Relaxed structures from a DFT study of N on Se's site in free-standing monolayer WSSe (Janus 2H)

They can include metastable forms and reference structures, such as a clean host or a free molecule. Learned potentials proposed many of the starting structures, and made any amorphous part.

A slab (NS36Se35W36, charge +2, net moment 1 μB), relaxed in r2SCAN+rVV10:
108
Lattice="19.4011 0 0 -9.7005 16.8018 0 0 0 19" pbc="T T F"
Se 6.446 1.864 7.74
Se 9.699 1.866 7.719
Se 12.955 1.866 7.735
Se 8.074 4.666 7.72
Se 11.328 4.664 7.718
Se -3.218 7.45 7.735
Se 0 7.445 7.744
Se 3.221 7.45 7.739
Se 6.463 7.46 7.72
Se 9.7 7.465 7.716
Se 12.94 7.463 7.719
Se -4.852 10.265 7.717
Se -1.616 10.263 7.72
Se 1.619 10.26 7.72
Se 4.851 10.265 7.718
Se 8.086 10.277 7.719
Se 11.317 10.276 7.72
Se -6.476 13.089 7.737
Se -3.236 13.071 7.721
Se -0.001 13.066 7.715
Se 3.238 13.072 7.719
Se 6.479 13.086 7.736
Se -4.868 15.877 7.747
Se -1.623 15.873 7.72
Se 1.624 15.87 7.719
Se 4.867 15.876 7.745
Se 3.152 1.866 7.812
Se 16.251 1.864 7.807
Se -1.575 4.6 7.81
Se 1.578 4.597 7.811
Se 4.822 4.649 7.754
Se 14.578 4.65 7.751
Se 9.701 13.097 7.752
Se -8.12 15.937 7.813
Se 8.123 15.939 7.809
N -0.002 1.861 8.615
W 8.084 2.804 9.422
W 11.317 2.799 9.419
W 6.457 5.595 9.427
W 9.703 5.595 9.415
W 12.942 5.599 9.425
W -4.846 8.397 9.419
W -1.611 8.404 9.432
W 1.609 8.402 9.433
W 4.853 8.397 9.421
W 8.084 8.405 9.415
W 11.316 8.401 9.415
W -6.465 11.205 9.421
W -3.236 11.2 9.417
W 0.004 11.199 9.416
W 3.234 11.204 9.416
W 6.465 11.201 9.42
W 9.703 11.204 9.426
W -4.844 14.001 9.434
W -1.613 14.005 9.417
W 1.613 13.999 9.415
W 4.849 13.999 9.431
W -3.236 16.795 9.434
W 0.003 16.797 9.417
W 3.234 16.8 9.431
W 3.243 -0.001 9.487
W 4.841 2.787 9.463
W 14.563 2.786 9.458
W -3.223 5.599 9.459
W 0.003 5.607 9.485
W 3.222 5.599 9.462
W -8.081 14.013 9.461
W 8.081 14.017 9.46
W 6.459 16.798 9.483
W 0.001 0.115 9.559
W -1.51 2.741 9.556
W 1.511 2.74 9.559
S 9.7 1.863 10.947
S 11.318 4.667 10.949
S 9.699 7.464 10.943
S 12.932 7.472 10.949
S -4.851 10.264 10.948
S 4.848 10.265 10.948
S 11.322 10.263 10.95
S -0.001 13.065 10.947
S 3.244 1.866 11.011
S 6.484 1.861 10.961
S 12.92 1.864 10.959
S 16.158 1.862 11.007
S -1.621 4.682 11.007
S 1.623 4.678 11.01
S 4.854 4.667 10.972
S 8.087 4.671 10.951
S 14.544 4.667 10.968
S -3.232 7.481 10.96
S -0.002 7.495 10.983
S 3.235 7.484 10.96
S 6.474 7.469 10.95
S -1.617 10.28 10.951
S 1.621 10.277 10.952
S 8.082 10.267 10.95
S -6.456 13.06 10.962
S -3.22 13.061 10.952
S 3.224 13.065 10.951
S 6.459 13.057 10.96
S 9.699 13.058 10.97
S -8.072 15.857 11.01
S -4.825 15.85 10.984
S -1.608 15.866 10.954
S 1.612 15.862 10.952
S 4.823 15.85 10.978
S 8.073 15.86 11.009
S -0.001 1.865 11.285

A slab (NS36Se35W36, charge +1), relaxed in r2SCAN+rVV10:
108
Lattice="19.4011 0 0 -9.7005 16.8018 0 0 0 19" pbc="T T F"
Se 6.446 1.863 7.738
Se 9.701 1.867 7.717
Se 12.957 1.863 7.738
Se 8.076 4.664 7.719
Se 11.326 4.664 7.719
Se -3.22 7.449 7.738
Se 0 7.447 7.746
Se 3.221 7.449 7.738
Se 6.461 7.46 7.719
Se 9.701 7.467 7.714
Se 12.941 7.461 7.719
Se -4.85 10.267 7.717
Se -1.616 10.261 7.721
Se 1.617 10.261 7.721
Se 4.852 10.266 7.717
Se 8.086 10.276 7.719
Se 11.316 10.276 7.719
Se -6.475 13.087 7.738
Se -3.237 13.07 7.721
Se 0.001 13.067 7.716
Se 3.239 13.07 7.721
Se 6.476 13.087 7.738
Se -4.867 15.877 7.747
Se -1.621 15.87 7.721
Se 1.622 15.87 7.721
Se 4.867 15.877 7.746
Se 3.155 1.864 7.814
Se 16.248 1.864 7.812
Se -1.574 4.598 7.812
Se 1.576 4.599 7.813
Se 4.823 4.65 7.753
Se 14.579 4.651 7.752
Se 9.701 13.099 7.752
Se -8.121 15.938 7.813
Se 8.122 15.938 7.813
N 0 1.866 8.621
W 9.701 -0.001 9.416
W 8.084 2.799 9.419
W 11.319 2.799 9.419
W 6.461 5.596 9.425
W 9.701 5.598 9.412
W 12.941 5.596 9.424
W -4.849 8.399 9.419
W -1.613 8.403 9.432
W 1.614 8.403 9.433
W 4.85 8.4 9.419
W 8.083 8.401 9.412
W 11.319 8.401 9.412
W -6.467 11.201 9.419
W -3.233 11.2 9.417
W 0.001 11.202 9.416
W 3.234 11.2 9.416
W 6.468 11.201 9.419
W 9.701 11.207 9.424
W -4.845 14.002 9.433
W -1.615 14 9.417
W 1.616 14 9.416
W 4.847 14.002 9.432
W -3.232 16.796 9.433
W 3.233 16.796 9.432
W 4.842 2.789 9.461
W 14.561 2.79 9.46
W -3.22 5.596 9.46
W 0.001 5.609 9.486
W 3.221 5.597 9.461
W -8.079 14.014 9.46
W 8.08 14.014 9.46
W -6.459 16.797 9.487
W 6.46 16.797 9.486
W 0.001 0.117 9.559
W -1.514 2.741 9.559
W 1.515 2.74 9.56
S 9.702 1.866 10.946
S 8.088 4.667 10.946
S 11.314 4.667 10.946
S 6.471 7.469 10.946
S 9.701 7.467 10.939
S 12.932 7.469 10.946
S -4.85 10.267 10.946
S 4.851 10.267 10.946
S 8.084 10.263 10.946
S 11.319 10.263 10.946
S 0.001 13.067 10.946
S 3.248 1.863 11.009
S 6.483 1.861 10.959
S 12.921 1.861 10.958
S 16.154 1.863 11.008
S -1.62 4.68 11.008
S 1.621 4.68 11.008
S 4.857 4.67 10.968
S 14.545 4.67 10.967
S -3.236 7.481 10.958
S 0 7.498 10.98
S 3.237 7.482 10.958
S -1.617 10.277 10.95
S 1.618 10.277 10.95
S -6.455 13.057 10.958
S -3.224 13.061 10.951
S 3.225 13.061 10.95
S 6.456 13.057 10.958
S 9.701 13.06 10.968
S -8.073 15.857 11.009
S -4.822 15.852 10.981
S -1.607 15.862 10.951
S 1.608 15.863 10.95
S 4.824 15.852 10.98
S 8.074 15.857 11.008
S 0.001 1.866 11.286

A slab (NS36Se35W36, net moment 1 μB), relaxed in r2SCAN+rVV10:
108
Lattice="19.4011 0 0 -9.7005 16.8018 0 0 0 19" pbc="T T F"
Se 6.441 1.865 7.749
Se 9.701 1.866 7.733
Se 12.962 1.865 7.749
Se 8.076 4.663 7.731
Se 11.327 4.663 7.731
Se -3.218 7.444 7.749
Se 3.219 7.444 7.749
Se 6.46 7.461 7.731
Se 9.701 7.467 7.726
Se 12.942 7.461 7.731
Se -4.85 10.267 7.733
Se -1.615 10.258 7.738
Se 1.617 10.258 7.738
Se 4.851 10.267 7.733
Se 8.085 10.276 7.731
Se 11.317 10.276 7.731
Se -6.479 13.091 7.749
Se -3.24 13.072 7.738
Se 0.001 13.067 7.734
Se 3.241 13.072 7.738
Se 6.48 13.091 7.749
Se -1.624 15.871 7.738
Se 1.625 15.871 7.738
Se 3.147 1.867 7.813
Se 16.256 1.867 7.813
Se -1.573 4.59 7.813
Se 1.575 4.591 7.813
Se 4.824 4.651 7.758
Se 14.578 4.651 7.758
Se 0.001 7.439 7.761
Se 9.701 13.099 7.758
Se -8.128 15.943 7.813
Se -4.874 15.882 7.761
Se 4.875 15.882 7.761
Se 8.129 15.943 7.813
N 0 1.866 8.586
W 9.701 0 9.432
W 8.08 2.798 9.431
W 11.322 2.798 9.431
W 6.461 5.596 9.434
W 9.701 5.598 9.424
W 12.941 5.596 9.434
W -4.846 8.397 9.431
W -1.613 8.397 9.446
W 1.614 8.397 9.446
W 4.847 8.397 9.431
W 8.083 8.401 9.424
W 11.319 8.401 9.424
W -6.467 11.205 9.431
W -3.234 11.2 9.432
W 0.001 11.2 9.433
W 3.235 11.2 9.432
W 6.469 11.205 9.431
W 9.701 11.208 9.434
W -4.851 14.005 9.446
W -1.616 14.001 9.433
W 1.618 14.001 9.433
W 4.852 14.005 9.446
W -3.238 16.8 9.446
W 3.239 16.8 9.446
W 3.233 0 9.494
W 16.169 0 9.494
W 4.837 2.795 9.465
W 14.566 2.795 9.465
W -3.222 5.589 9.465
W 0.001 5.599 9.494
W 3.223 5.59 9.466
W -8.087 14.016 9.465
W 8.088 14.016 9.465
W 0 0.118 9.561
W -1.513 2.74 9.561
W 1.514 2.74 9.561
S 3.242 1.867 11.021
S 6.474 1.865 10.973
S 9.701 1.868 10.959
S 12.928 1.865 10.973
S 16.16 1.867 11.021
S -1.621 4.673 11.021
S 1.622 4.673 11.021
S 4.856 4.669 10.98
S 8.087 4.667 10.957
S 11.316 4.667 10.957
S 14.547 4.669 10.98
S -3.236 7.473 10.973
S 0.001 7.487 10.993
S 3.237 7.473 10.973
S 6.469 7.468 10.957
S 9.701 7.467 10.951
S 12.933 7.468 10.957
S -4.851 10.266 10.959
S -1.617 10.272 10.965
S 1.619 10.272 10.965
S 4.853 10.266 10.959
S 8.084 10.265 10.957
S 11.318 10.265 10.957
S -6.463 13.062 10.973
S -3.229 13.064 10.965
S 0.001 13.067 10.962
S 3.23 13.064 10.965
S 6.464 13.062 10.973
S 9.701 13.062 10.98
S -8.08 15.86 11.021
S -4.832 15.858 10.993
S -1.611 15.866 10.965
S 1.612 15.866 10.965
S 4.833 15.858 10.993
S 8.081 15.86 11.021
S 0.001 1.866 11.274

A slab (NS36Se35W36, charge +1), relaxed in HSE06:
108
Lattice="19.3317 0 0 -9.6658 16.7417 0 0 0 19" pbc="T T F"
Se 6.424 1.857 7.744
Se 9.666 1.861 7.724
Se 12.908 1.857 7.743
Se 8.047 4.648 7.726
Se 11.285 4.648 7.726
Se -3.209 7.424 7.743
Se 3.21 7.425 7.744
Se 6.438 7.434 7.726
Se 9.666 7.441 7.72
Se 12.894 7.434 7.725
Se -4.834 10.23 7.723
Se -1.611 10.226 7.726
Se 1.611 10.226 7.726
Se 4.834 10.23 7.724
Se 8.057 10.239 7.726
Se 11.275 10.239 7.726
Se -6.451 13.04 7.743
Se -3.226 13.024 7.726
Se 0 13.021 7.721
Se 3.226 13.024 7.726
Se 6.452 13.04 7.743
Se -1.615 15.814 7.726
Se 1.615 15.814 7.726
Se 3.15 1.855 7.82
Se 16.184 1.855 7.819
Se -1.57 4.589 7.819
Se 1.571 4.59 7.82
Se 4.806 4.635 7.758
Se 14.526 4.635 7.757
Se 0 7.426 7.751
Se 9.666 13.053 7.758
Se -4.845 15.819 7.751
Se 4.845 15.819 7.751
Se -8.087 15.877 7.819
Se 8.087 15.877 7.819
N 0 1.86 8.639
W 9.666 0 9.418
W 8.055 2.79 9.421
W 11.278 2.79 9.421
W 6.438 5.577 9.427
W 9.666 5.579 9.415
W 12.894 5.577 9.427
W -4.832 8.37 9.421
W -1.608 8.375 9.433
W 1.608 8.375 9.433
W 4.833 8.37 9.421
W 8.054 8.371 9.415
W 11.278 8.371 9.415
W -6.444 11.162 9.421
W -3.222 11.161 9.418
W 0 11.163 9.417
W 3.223 11.161 9.418
W 6.444 11.162 9.421
W 9.666 11.168 9.427
W -4.827 13.952 9.433
W -1.609 13.95 9.417
W 1.609 13.95 9.417
W 4.828 13.952 9.433
W -3.219 16.737 9.434
W 3.22 16.737 9.433
W 4.826 2.78 9.462
W 14.507 2.78 9.461
W -3.209 5.578 9.461
W 0 5.595 9.486
W 3.209 5.58 9.462
W -8.05 13.963 9.462
W 8.05 13.963 9.461
W -6.431 16.735 9.487
W 6.432 16.734 9.486
W 0 0.115 9.56
W -1.512 2.733 9.56
W 1.511 2.732 9.56
S 9.666 1.86 10.945
S 8.059 4.651 10.946
S 11.274 4.651 10.945
S 6.447 7.443 10.946
S 9.666 7.441 10.939
S 12.885 7.443 10.945
S -4.833 10.231 10.945
S -1.611 10.242 10.949
S 1.612 10.242 10.949
S 4.833 10.231 10.945
S 8.054 10.227 10.945
S 11.278 10.227 10.945
S -3.212 13.015 10.949
S 0 13.021 10.944
S 3.213 13.015 10.948
S -1.601 15.806 10.949
S 1.601 15.806 10.949
S 3.24 1.853 11.005
S 6.46 1.854 10.958
S 12.873 1.855 10.958
S 16.093 1.854 11.005
S -1.614 4.669 11.005
S 1.614 4.669 11.005
S 4.838 4.653 10.968
S 14.493 4.654 10.967
S -3.225 7.457 10.957
S 0 7.476 10.979
S 3.225 7.458 10.958
S -6.431 13.01 10.958
S 6.431 13.01 10.958
S 9.666 13.015 10.968
S -8.04 15.8 11.005
S -4.802 15.794 10.979
S 4.802 15.794 10.979
S 8.041 15.8 11.005
S 0 1.86 11.28

A slab (NS36Se35W36, net moment 1 μB), relaxed in HSE06:
108
Lattice="19.3317 0 0 -9.6658 16.7417 0 0 0 19" pbc="T T F"
Se 9.665 1.86 7.742
Se 8.046 4.646 7.741
Se 11.285 4.647 7.739
Se 6.436 7.434 7.741
Se 9.666 7.441 7.734
Se 12.895 7.435 7.739
Se -4.833 10.231 7.742
Se -1.61 10.223 7.747
Se 1.61 10.222 7.747
Se 4.834 10.23 7.742
Se 8.056 10.24 7.74
Se 11.276 10.241 7.74
Se -3.229 13.027 7.748
Se 0 13.021 7.742
Se 3.229 13.026 7.746
Se -1.619 15.815 7.748
Se 1.618 15.815 7.746
Se 3.139 1.859 7.824
Se 6.417 1.859 7.76
Se 12.914 1.859 7.756
Se 16.194 1.859 7.82
Se -1.568 4.578 7.821
Se 1.57 4.578 7.823
Se 4.806 4.634 7.768
Se 14.526 4.635 7.764
Se -3.207 7.418 7.756
Se 0.001 7.414 7.769
Se 3.208 7.417 7.758
Se -6.456 13.046 7.759
Se 6.457 13.045 7.757
Se 9.667 13.052 7.766
Se -4.856 15.825 7.772
Se 4.856 15.824 7.767
Se -8.095 15.884 7.824
Se 8.097 15.884 7.821
N 0.001 1.86 8.598
W 9.666 0.001 9.436
W 12.892 -0.001 9.448
W 8.051 2.789 9.437
W 11.281 2.789 9.435
W 6.438 5.577 9.44
W 9.666 5.579 9.428
W 12.894 5.577 9.437
W -4.829 8.367 9.435
W -1.608 8.368 9.449
W 1.608 8.368 9.45
W 4.83 8.368 9.436
W 8.054 8.371 9.428
W 11.278 8.371 9.428
W -6.445 11.165 9.436
W -3.223 11.161 9.436
W 0 11.161 9.436
W 3.223 11.161 9.435
W 6.445 11.166 9.435
W 9.666 11.168 9.439
W -1.611 13.951 9.438
W 1.611 13.951 9.436
W 4.834 13.955 9.449
W 3.223 -0.001 9.501
W 6.44 -0.001 9.452
W 16.109 -0.001 9.496
W 4.818 2.786 9.472
W 14.514 2.786 9.467
W -3.211 5.57 9.468
W 0 5.581 9.498
W 3.211 5.57 9.471
W -8.059 13.966 9.471
W -4.834 13.955 9.452
W 8.059 13.966 9.469
W 0 0.114 9.565
W -1.512 2.733 9.563
W 1.513 2.733 9.566
S 3.231 1.86 11.025
S 6.451 1.86 10.976
S 9.667 1.862 10.96
S 12.882 1.86 10.972
S 16.1 1.859 11.02
S -1.615 4.659 11.021
S 1.615 4.659 11.023
S 4.838 4.654 10.984
S 8.058 4.652 10.959
S 11.276 4.651 10.957
S 14.494 4.653 10.98
S -3.225 7.446 10.972
S 3.225 7.447 10.974
S 6.446 7.442 10.959
S 9.666 7.441 10.952
S 12.886 7.441 10.957
S 0 7.462 10.994
S -4.834 10.229 10.959
S -1.612 10.236 10.965
S 1.613 10.237 10.965
S 4.835 10.23 10.959
S 8.055 10.229 10.958
S 11.277 10.228 10.958
S -6.44 13.015 10.975
S -3.217 13.017 10.966
S 0.001 13.021 10.962
S 3.218 13.017 10.964
S 6.44 13.016 10.973
S 9.665 13.015 10.982
S -8.05 15.804 11.024
S -4.814 15.8 10.997
S -1.604 15.809 10.967
S 1.606 15.81 10.964
S 4.814 15.801 10.992
S 8.049 15.804 11.022
S -0.001 1.86 11.266

A slab (NS36Se35W36, charge -1), relaxed in r2SCAN+rVV10:
108
Lattice="19.4011 0 0 -9.7005 16.8018 0 0 0 19" pbc="T T F"
Se 9.701 1.865 7.741
Se 8.076 4.661 7.737
Se 11.326 4.662 7.737
Se 6.459 7.462 7.737
Se 9.701 7.467 7.731
Se 12.943 7.462 7.737
Se -4.849 10.268 7.741
Se -1.615 10.255 7.747
Se 1.616 10.255 7.748
Se 4.85 10.268 7.741
Se 8.084 10.277 7.737
Se 11.318 10.277 7.737
Se -3.243 13.075 7.748
Se 0.001 13.068 7.744
Se 3.244 13.075 7.747
Se -1.628 15.873 7.748
Se 1.628 15.873 7.747
Se 3.136 1.875 7.81
Se 6.434 1.866 7.754
Se 12.968 1.867 7.753
Se 16.267 1.875 7.81
Se -1.574 4.577 7.81
Se 1.576 4.577 7.81
Se 4.826 4.652 7.759
Se 14.577 4.652 7.758
Se -3.216 7.438 7.753
Se 0.001 7.427 7.769
Se 3.218 7.438 7.754
Se -6.483 13.097 7.754
Se 6.485 13.096 7.753
Se 9.701 13.096 7.759
Se -8.14 15.949 7.81
Se -4.885 15.888 7.769
Se 4.886 15.888 7.769
Se 8.141 15.949 7.81
N 0 1.866 8.528
W 9.701 0 9.439
W 8.077 2.796 9.437
W 11.325 2.797 9.437
W 6.462 5.597 9.438
W 9.701 5.598 9.428
W 12.94 5.597 9.438
W -4.843 8.395 9.436
W 4.844 8.396 9.437
W 8.083 8.401 9.428
W 11.32 8.401 9.428
W -6.467 11.209 9.437
W -3.233 11.2 9.439
W 0.001 11.199 9.44
W 3.235 11.2 9.439
W 6.469 11.209 9.437
W 9.701 11.207 9.438
W -1.618 14.002 9.441
W 1.619 14.002 9.44
W 3.222 0.006 9.498
W 6.457 0.001 9.452
W 12.945 0.001 9.452
W 16.18 0.006 9.497
W 4.833 2.803 9.467
W 14.569 2.803 9.466
W 0.001 5.586 9.497
W 3.228 5.583 9.467
W 16.174 5.583 9.466
W -1.612 8.391 9.452
W 1.614 8.391 9.452
W -4.856 14.009 9.452
W 4.857 14.009 9.452
W 8.096 14.014 9.466
W 11.306 14.015 9.467
W 0 0.134 9.558
W -1.5 2.733 9.558
W 1.501 2.733 9.558
S 3.232 1.875 11.026
S 6.467 1.869 10.98
S 9.701 1.868 10.964
S 12.935 1.869 10.979
S 16.169 1.875 11.026
S -1.623 4.661 11.025
S 1.624 4.661 11.026
S 4.858 4.671 10.986
S 8.086 4.667 10.961
S 11.316 4.667 10.961
S 14.544 4.671 10.985
S -3.235 7.465 10.979
S 0 7.475 10.998
S 3.236 7.465 10.98
S 6.469 7.469 10.961
S 9.701 7.467 10.955
S 12.934 7.468 10.961
S -4.852 10.266 10.964
S -1.617 10.268 10.97
S 1.618 10.268 10.971
S 4.853 10.266 10.964
S 8.084 10.266 10.961
S 11.319 10.265 10.961
S -6.469 13.067 10.98
S -3.232 13.066 10.971
S 0.001 13.068 10.968
S 3.234 13.066 10.97
S 6.47 13.067 10.979
S 9.701 13.059 10.986
S -8.092 15.865 11.026
S -4.843 15.864 10.998
S -1.615 15.868 10.971
S 1.616 15.868 10.971
S 4.844 15.864 10.998
S 8.092 15.865 11.025
S 0 1.866 11.269

A slab (NS36Se35W36, charge -1), relaxed in HSE06:
108
Lattice="19.3317 0 0 -9.6658 16.7417 0 0 0 19" pbc="T T F"
Se 8.048 4.646 7.746
Se 11.285 4.646 7.747
Se 6.436 7.437 7.747
Se 9.666 7.441 7.741
Se 12.896 7.436 7.747
Se 8.055 10.241 7.747
Se 11.277 10.24 7.747
Se 3.127 1.869 7.815
Se 6.412 1.861 7.761
Se 9.667 1.86 7.75
Se 12.921 1.861 7.763
Se 16.206 1.869 7.817
Se -1.57 4.564 7.817
Se 1.571 4.564 7.816
Se 4.81 4.638 7.765
Se 14.522 4.637 7.767
Se -3.206 7.412 7.763
Se 0 7.402 7.777
Se 3.207 7.412 7.763
Se -4.832 10.231 7.751
Se -1.609 10.219 7.757
Se 1.611 10.219 7.758
Se 4.833 10.232 7.751
Se -6.46 13.049 7.762
Se -3.231 13.028 7.757
Se 0.001 13.021 7.753
Se 3.232 13.028 7.757
Se 6.462 13.05 7.763
Se 9.666 13.048 7.766
Se -4.866 15.831 7.776
Se -1.621 15.817 7.756
Se 1.623 15.817 7.757
Se 4.867 15.831 7.777
Se -8.109 15.889 7.815
Se 8.11 15.89 7.816
N -0.001 1.861 8.531
W 9.666 0.001 9.444
W 8.048 2.787 9.441
W 11.284 2.788 9.442
W 6.44 5.578 9.442
W 9.666 5.579 9.434
W 12.893 5.578 9.444
W -4.827 8.366 9.442
W 4.827 8.366 9.442
W 8.054 8.372 9.434
W 11.279 8.372 9.434
W -6.444 11.169 9.442
W -3.222 11.161 9.444
W 0 11.159 9.446
W 3.223 11.161 9.445
W 6.446 11.169 9.442
W 9.666 11.167 9.443
W -1.612 13.952 9.445
W 1.613 13.952 9.446
W 3.211 0.006 9.498
W 6.434 0.002 9.455
W 12.898 0.002 9.457
W 16.121 0.007 9.499
W 4.816 2.795 9.468
W 14.517 2.795 9.471
W 0 5.568 9.5
W 3.219 5.563 9.47
W 16.115 5.563 9.471
W -1.607 8.362 9.457
W 1.608 8.361 9.457
W -4.839 13.96 9.456
W 4.84 13.96 9.457
W 8.069 13.964 9.47
W 11.264 13.964 9.469
W 0.001 0.133 9.556
W -1.497 2.725 9.56
W 1.496 2.723 9.556
S 3.219 1.869 11.022
S 6.443 1.863 10.979
S 9.666 1.863 10.965
S 12.889 1.863 10.98
S 16.112 1.868 11.025
S -1.616 4.645 11.025
S 1.617 4.643 11.023
S 4.841 4.654 10.986
S 8.057 4.65 10.962
S 11.275 4.651 10.963
S 14.492 4.655 10.987
S -3.223 7.439 10.981
S 0.001 7.448 10.999
S 3.224 7.438 10.98
S 6.445 7.442 10.963
S 9.666 7.441 10.957
S 12.887 7.442 10.964
S -4.834 10.23 10.966
S -1.612 10.232 10.972
S 1.613 10.232 10.972
S 4.836 10.23 10.966
S 8.055 10.229 10.963
S 11.278 10.23 10.963
S -6.446 13.022 10.98
S -3.221 13.02 10.972
S 0 13.022 10.97
S 3.222 13.02 10.972
S 6.448 13.022 10.98
S 9.667 13.013 10.987
S -8.063 15.81 11.023
S -4.826 15.808 10.997
S -1.609 15.812 10.971
S 1.61 15.812 10.972
S 4.827 15.808 10.998
S 8.065 15.811 11.023
S 0.001 1.86 11.259

A slab (NS36Se35W36, charge -2, net moment 1 μB), relaxed in r2SCAN+rVV10:
108
Lattice="19.4011 0 0 -9.7005 16.8018 0 0 0 19" pbc="T T F"
Se 9.699 1.866 7.745
Se 8.076 4.663 7.741
Se 11.323 4.663 7.741
Se 6.46 7.463 7.741
Se 9.701 7.468 7.735
Se 12.942 7.464 7.742
Se -4.85 10.269 7.743
Se -1.616 10.256 7.749
Se 1.615 10.256 7.749
Se 4.85 10.267 7.746
Se 8.084 10.275 7.742
Se 11.318 10.277 7.744
Se 0 13.068 7.744
Se -1.629 15.872 7.75
Se 3.137 1.877 7.81
Se 6.435 1.867 7.752
Se 12.965 1.867 7.751
Se 16.265 1.875 7.807
Se -1.576 4.577 7.806
Se 1.578 4.578 7.808
Se 4.827 4.653 7.759
Se 14.573 4.653 7.759
Se -3.218 7.44 7.75
Se -0.001 7.428 7.769
Se 3.218 7.44 7.751
Se -6.484 13.096 7.753
Se -3.244 13.075 7.75
Se 3.243 13.075 7.75
Se 6.483 13.095 7.753
Se 9.7 13.095 7.761
Se -8.141 15.948 7.809
Se -4.885 15.887 7.771
Se 1.627 15.873 7.75
Se 4.883 15.887 7.767
Se 8.14 15.947 7.808
N 0 1.867 8.522
W 9.698 0 9.439
W 12.946 0.004 9.449
W 8.072 2.796 9.437
W 11.328 2.796 9.438
W 6.46 5.597 9.441
W 9.7 5.602 9.431
W 12.938 5.596 9.438
W -4.839 8.396 9.436
W -1.617 8.389 9.449
W 4.841 8.392 9.437
W 8.085 8.4 9.431
W 11.315 8.4 9.433
W -6.465 11.213 9.438
W -3.236 11.2 9.441
W 0 11.202 9.44
W 3.232 11.2 9.439
W 6.469 11.212 9.439
W 9.699 11.207 9.44
W -1.616 14.001 9.44
W 1.615 14.001 9.441
W 4.86 14.01 9.45
W 3.219 0.008 9.494
W 6.457 0.005 9.453
W 16.178 0.006 9.493
W 4.837 2.803 9.464
W 14.566 2.8 9.461
W -3.226 5.587 9.462
W 0 5.584 9.492
W 3.229 5.588 9.463
W 1.616 8.389 9.451
W -8.092 14.014 9.465
W -4.86 14.006 9.452
W 8.091 14.014 9.464
W -0.002 0.138 9.554
W -1.499 2.731 9.553
W 1.497 2.732 9.555
S 3.232 1.876 11.019
S 6.465 1.869 10.979
S 9.699 1.869 10.961
S 12.937 1.868 10.976
S 16.169 1.876 11.018
S -1.623 4.66 11.017
S 1.624 4.662 11.018
S 4.855 4.67 10.982
S 8.085 4.666 10.96
S 11.316 4.667 10.959
S 14.546 4.669 10.978
S -3.234 7.464 10.977
S -0.001 7.473 10.991
S 3.234 7.464 10.978
S 6.467 7.469 10.96
S 9.7 7.467 10.958
S 12.936 7.468 10.958
S -4.853 10.266 10.963
S -1.617 10.267 10.966
S 1.617 10.268 10.967
S 4.851 10.265 10.961
S 8.082 10.266 10.961
S 11.319 10.268 10.96
S -6.47 13.068 10.979
S -3.234 13.068 10.968
S -0.001 13.067 10.967
S 3.234 13.067 10.966
S 6.469 13.07 10.977
S 9.699 13.062 10.981
S -8.094 15.868 11.019
S -4.846 15.865 10.993
S -1.616 15.868 10.968
S 1.616 15.87 10.966
S 4.844 15.865 10.992
S 8.092 15.865 11.019
S -0.001 1.867 11.265

A slab (NS36Se35W36, charge +1), relaxed in rev-vdW-DF2:
108
Lattice="19.4273 0 0 -9.7137 16.8245 0 0 0 19" pbc="T T F"
Se 6.455 1.867 7.725
Se 9.714 1.87 7.704
Se 12.973 1.867 7.725
Se 4.83 4.658 7.74
Se 8.086 4.671 7.706
Se 11.341 4.671 7.705
Se 14.596 4.659 7.739
Se -3.225 7.46 7.725
Se 0 7.459 7.733
Se 3.225 7.461 7.725
Se 6.47 7.472 7.706
Se 9.714 7.478 7.7
Se 12.958 7.472 7.705
Se -4.858 10.281 7.704
Se -1.619 10.276 7.707
Se 1.618 10.276 7.707
Se 4.858 10.281 7.704
Se 8.097 10.29 7.705
Se 11.33 10.29 7.705
Se -6.484 13.105 7.725
Se -3.242 13.089 7.707
Se 0 13.086 7.702
Se 3.242 13.089 7.707
Se 6.484 13.105 7.725
Se 9.714 13.116 7.74
Se -4.873 15.899 7.734
Se -1.624 15.892 7.707
Se 1.624 15.892 7.707
Se 4.873 15.899 7.733
Se 3.162 1.867 7.802
Se 16.266 1.867 7.8
Se -1.578 4.608 7.8
Se 1.579 4.609 7.801
Se -8.131 15.958 7.801
Se 8.131 15.958 7.801
N 0 1.87 8.628
W 9.714 0 9.42
W 8.095 2.804 9.423
W 11.333 2.804 9.423
W 6.471 5.605 9.429
W 9.714 5.607 9.416
W 12.956 5.605 9.428
W -4.857 8.412 9.423
W -1.616 8.416 9.436
W 1.616 8.416 9.436
W 4.857 8.412 9.423
W 8.094 8.413 9.416
W 11.334 8.413 9.416
W -6.476 11.217 9.423
W -3.238 11.216 9.42
W 0 11.218 9.42
W 3.238 11.216 9.42
W 6.476 11.217 9.423
W 9.714 11.222 9.428
W -4.852 14.022 9.436
W -1.617 14.019 9.42
W 1.618 14.019 9.42
W 4.852 14.022 9.436
W -3.237 16.82 9.436
W 3.236 16.82 9.436
W 4.85 2.794 9.466
W 14.579 2.795 9.464
W -3.226 5.606 9.464
W 0 5.619 9.491
W 3.226 5.607 9.466
W -8.091 14.032 9.465
W 8.09 14.032 9.465
W -6.467 16.819 9.492
W 6.466 16.819 9.491
W 0 0.112 9.563
W -1.522 2.748 9.563
W 1.521 2.748 9.564
S 3.255 1.865 11.025
S 6.492 1.864 10.974
S 9.714 1.869 10.961
S 12.936 1.864 10.974
S 16.173 1.865 11.024
S -1.624 4.69 11.025
S 1.624 4.69 11.025
S 4.864 4.678 10.985
S 8.099 4.675 10.962
S 11.328 4.675 10.962
S 14.562 4.678 10.984
S -3.242 7.494 10.974
S 0 7.511 10.997
S 3.242 7.494 10.974
S 6.479 7.481 10.962
S 9.714 7.478 10.955
S 12.948 7.481 10.962
S -4.857 10.281 10.961
S -1.62 10.293 10.966
S 1.619 10.293 10.966
S 4.857 10.282 10.961
S 8.094 10.277 10.962
S 11.333 10.277 10.962
S -6.464 13.074 10.974
S -3.228 13.08 10.966
S 0 13.086 10.962
S 3.229 13.08 10.966
S 6.463 13.075 10.974
S 9.713 13.077 10.984
S -8.083 15.878 11.025
S -4.828 15.873 10.997
S -1.609 15.885 10.966
S 1.609 15.885 10.966
S 4.828 15.873 10.996
S 8.083 15.878 11.024
S 0 1.869 11.3
